Relaxed structures: R-3c Fe2O3(0001) on R-3 ZnGeO3(0001)

1 cell of Fe2O3(0001) on 1 of ZnGeO3(0001), with [11-20] along [1-210]; the film is strained by −0.5% and −0.5% in the plane and +0.3% along its normal. The learned potential PET-MAD placed the film on the substrate, for up to three pairs of terminations. DFT then relaxed up to 6 Å on each side of the interface, with the rest of the substrate held and the rest of the film rigid, and the same atoms of each slab alone.

The interface (20 Fe, 8 Ge, 54 O and 8 Zn atoms), relaxed in r2SCAN+rVV10:
90
Lattice="4.9655 0 0 -2.4827 4.3002 0 0 0 53.76" pbc="T T F"
Zn -2.481 4.299 7.318
O 1.858 0.025 7.594
O 4.014 1.595 7.594
O 1.577 2.681 7.597
Ge -0.001 2.866 8.553
Ge 2.482 1.433 8.711
O 0.867 1.595 9.704
O -1.532 2.75 9.705
O 0.666 4.253 9.705
Zn -2.482 4.299 10.525
Zn 0 2.867 11.42
O 1.509 0.121 12.207
O 4.107 1.246 12.207
O 1.833 2.933 12.207
Ge 2.483 1.433 13.115
Ge 0 0 13.412
O 3.342 0.187 14.321
O 0.974 1.313 14.321
O 3.132 2.8 14.321
Zn 0 2.867 15.098
Zn 2.483 1.433 16.026
O -0.65 1.5 16.803
O 1.509 2.988 16.803
O -0.859 4.113 16.803
Ge 0 0 17.711
Ge 0 2.867 18.008
O 0.65 1.367 18.917
O -1.624 3.054 18.917
O 0.974 4.179 18.917
Zn 2.483 1.433 19.68
Zn 2.482 4.299 20.617
O 1.833 0.069 21.375
O 3.987 1.551 21.375
O 1.627 2.675 21.375
Ge 0 2.865 22.258
Ge 2.482 1.431 22.589
O 0.848 1.619 23.477
O -1.504 2.752 23.478
O 0.653 4.223 23.477
Zn 2.482 4.298 24.369
Fe -0.002 2.863 25.152
O 4.191 1.331 25.876
O 1.712 2.96 25.875
O -0.943 4.298 25.876
Fe 2.48 1.429 26.731
Fe 2.48 4.296 27.284
O 3.251 0.107 28.16
O 0.95 1.422 28.16
O 3.24 2.758 28.16
Fe -0.002 2.862 29.001
Fe 2.48 1.429 29.611
O -0.768 1.575 30.458
O 1.495 2.843 30.459
O -0.734 4.169 30.458
Fe 2.48 4.296 31.277
Fe -0.003 2.862 31.918
O 3.466 0.014 32.737
O 0.762 1.283 32.737
O 3.212 2.989 32.737
Fe 2.48 1.429 33.588
Fe 2.48 4.296 34.188
O 1.714 0.141 35.038
O 3.977 1.409 35.039
O 1.749 2.735 35.038
Fe -0.002 2.862 35.857
Fe 2.48 1.429 36.499
O 0.73 1.556 37.318
O -1.499 2.881 37.318
O 0.762 4.15 37.318
Fe 2.48 4.295 38.168
Fe -0.003 2.862 38.768
O -0.734 1.302 39.619
O 1.714 3.008 39.619
O -0.988 4.276 39.62
Fe 2.48 1.429 40.438
Fe 2.48 4.296 41.079
O 3.212 0.122 41.898
O 0.983 1.447 41.898
O 3.245 2.717 41.898
Fe -0.003 2.862 42.743
Fe 2.48 1.429 43.288
O -0.765 1.528 44.156
O 1.534 2.87 44.156
O -0.777 4.191 44.157
Fe 2.48 4.296 45.158
Fe -0.002 2.863 45.507
O 0.716 1.368 46.405
O -1.656 2.988 46.405
O 0.934 4.233 46.405
Fe 2.48 1.429 46.547

The strained slab of R-3c Fe2O3(0001) alone (20 Fe and 30 O atoms), relaxed in r2SCAN+rVV10:
50
Lattice="4.9655 0 0 -2.4827 4.3002 0 0 0 34.56" pbc="T T F"
Fe -0.002 2.861 6.617
O 1.557 0.044 6.957
O 4.141 1.321 6.957
O 1.743 2.92 6.957
Fe 2.48 1.428 7.869
Fe 2.48 4.295 8.271
O 3.264 0.091 9.245
O 0.93 1.418 9.245
O 3.246 2.775 9.245
Fe -0.002 2.862 10.112
Fe 2.48 1.429 10.708
O -0.768 1.574 11.559
O 1.495 2.842 11.56
O -0.734 4.168 11.559
Fe 2.481 4.295 12.378
Fe -0.002 2.862 13.019
O 3.466 0.013 13.838
O 0.763 1.283 13.838
O 3.213 2.989 13.838
Fe 2.48 1.428 14.689
Fe 2.48 4.295 15.289
O 1.714 0.141 16.139
O 3.978 1.409 16.14
O 1.749 2.735 16.14
Fe -0.002 2.862 16.958
Fe 2.48 1.429 17.6
O 0.73 1.555 18.419
O -1.499 2.88 18.419
O 0.763 4.15 18.419
Fe 2.48 4.295 19.269
Fe -0.002 2.862 19.869
O -0.734 1.301 20.72
O 1.714 3.008 20.72
O -0.988 4.276 20.721
Fe 2.481 1.428 21.539
Fe 2.48 4.295 22.18
O 3.212 0.122 22.999
O 0.983 1.447 22.999
O 3.245 2.716 22.999
Fe -0.003 2.862 23.844
Fe 2.48 1.429 24.389
O -0.765 1.528 25.256
O 1.535 2.87 25.256
O -0.776 4.191 25.258
Fe 2.48 4.296 26.259
Fe -0.002 2.862 26.608
O 0.716 1.368 27.506
O -1.656 2.987 27.506
O 0.934 4.232 27.506
Fe 2.48 1.428 27.648
